Relaxed crystal structures

Na2NiOsO6 (P21/c), relaxed in r2SCAN+U:
{"group": "P2_1/c", "cell": {"a": 5.303, "b": 5.388, "c": 9.23, "beta": 125.02}, "sites": [["Na", "4e", 0.2405, 0.041, 0.7493], ["Ni", "2a", 0, 0, 0], ["Os", "2d", 0.5, 0, 0.5], ["O", "4e", 0.1816, 0.1962, 0.462], ["O", "4e", 0.2671, 0.72, 0.4599], ["O", "4e", 0.3385, 0.0163, 0.2621]]}

Na2NiRuO6 (P21/c), relaxed in r2SCAN+U:
{"group": "P2_1/c", "cell": {"a": 5.264, "b": 5.358, "c": 9.167, "beta": 125.04}, "sites": [["Na", "4e", 0.2391, 0.0453, 0.7493], ["Ni", "2a", 0, 0, 0], ["Ru", "2d", 0.5, 0, 0.5], ["O", "4e", 0.1751, 0.1964, 0.46], ["O", "4e", 0.2657, 0.7155, 0.4586], ["O", "4e", 0.3398, 0.0166, 0.26]]}

NiIn2GaO6 (Amm2), relaxed in r2SCAN+U:
{"group": "Amm2", "cell": {"a": 11.748, "b": 3.383, "c": 5.726}, "sites": [["Ni", "2a", 0, 0, 0], ["In", "4c", 0.2449, 0, 0.3293], ["Ga", "2b", 0.5, 0, 0.6599], ["O", "2a", 0, 0, 0.3399], ["O", "2b", 0.5, 0, 0.3239], ["O", "4c", 0.1597, 0, 0.9941], ["O", "4c", 0.334, 0, 0.6637]]}
